Relaxed point defects in CaSi2O5 (P-1)

Each is one defect in a periodic cell, named by the atoms that it adds and removes. Nearby atoms may have rearranged, and its site needn't be the most stable one. Unless it was free, the lattice is the bulk crystal's, which may come from another functional.

One interstitial He atom (Ca12HeO60Si24), relaxed in r2SCAN with the lattice free:
97
Lattice="5.9217 -7.2553 0.025 17.8934 -9.8335 -6.9506 7.7046 2.514 7.0317" pbc="T T T"
Ca 18.555 -12.686 -5.457
Si 22.26 -14.695 -5.412
O 18.24 -10.304 -5.284
O 20.919 -11.682 -5.183
Ca 20.323 -9.332 -4.735
O 16.179 -8.878 -4.412
O 12.39 -7.389 -4.271
O 24.857 -14.673 -4.248
O 21.977 -13.764 -4.035
Si 17.22 -10.07 -4.025
O 23.086 -11.559 -3.775
O 16.528 -11.526 -3.754
Si 21.438 -12.183 -3.471
O 19.785 -12.806 -3.18
Si 25.626 -14.309 -2.897
O 14.32 -10.582 -2.909
O 20.898 -10.604 -2.899
Si 13.178 -7.011 -2.932
O 18.005 -9.699 -2.682
O 14.21 -8.213 -2.546
O 20.754 -8.239 -2.536
Ca 10.081 -7.753 -2.247
Ca 16.609 -7.784 -2.216
O 21.949 -12.687 -1.763
O 9.471 -5.406 -1.785
O 12.153 -6.781 -1.674
O 18.686 -6.828 -1.661
Ca 24.342 -11.686 -1.47
Ca 17.737 -11.649 -1.466
Si 14.054 -9.66 -1.522
Si 20.598 -9.681 -1.518
O 15.598 -9.573 -0.85
O 22.126 -9.566 -0.809
O 20.043 -11.189 -0.655
O 7.566 -3.909 -0.678
O 26.613 -11.215 -0.587
Si 15.056 -5.262 -0.485
Si 8.491 -5.245 -0.486
Si 27.535 -12.551 -0.425
O 19.61 -8.875 -0.431
O 26.201 -8.903 -0.39
O 13.071 -8.843 -0.445
O 7.64 -6.56 -0.101
O 14.194 -6.572 -0.1
O 20.749 -6.611 -0.086
Si 12.486 -7.257 0.02
Si 19.032 -7.291 0.031
O 10.78 -7.957 0.118
O 17.309 -7.965 0.159
O 23.903 -7.994 0.154
Si 16.455 -9.287 0.526
Si 23.035 -9.299 0.529
O 5.347 -5.672 0.453
O 11.896 -5.674 0.478
O 18.463 -5.699 0.48
Si 4.001 -2.019 0.467
O 23.964 -10.632 0.714
O 4.926 -3.353 0.666
O 11.476 -3.356 0.699
O 28.431 -12.293 0.926
O 9.373 -4.964 0.865
O 15.947 -4.961 0.858
Ca 19.762 -10.178 1.513
Ca 7.19 -2.861 1.509
Si 10.903 -4.86 1.554
Si 17.484 -4.863 1.556
O 19.367 -7.771 1.721
O 12.819 -7.723 1.711
O 22.068 -9.131 1.839
O 9.487 -1.897 1.756
Ca 14.939 -6.78 2.232
Ca 21.456 -6.796 2.288
O 10.752 -6.302 2.575
O 17.325 -6.276 2.58
O 13.656 -4.914 2.721
O 10.614 -3.93 2.937
O 17.211 -3.943 2.948
Si 5.864 -0.248 2.94
Si 18.319 -7.506 2.953
O 11.548 -1.601 3.117
Si 10.02 -2.346 3.488
Si 22.584 -9.641 3.558
He 12.655 -3.174 3.645
O 8.402 -3.003 3.805
O 15.025 -3.028 3.829
Si 14.384 -4.516 4.091
O 9.425 -0.793 4.081
O 19.107 -7.202 4.31
O 6.6 0.124 4.307
O 15.427 -5.684 4.51
Ca 11.19 -5.218 4.786
O 10.601 -2.851 5.202
O 13.335 -4.296 5.344
Ca 12.994 -1.865 5.547
Si 9.28 0.12 5.479
O 10.829 0.187 6.146
Si 13.643 -4.742 7.028
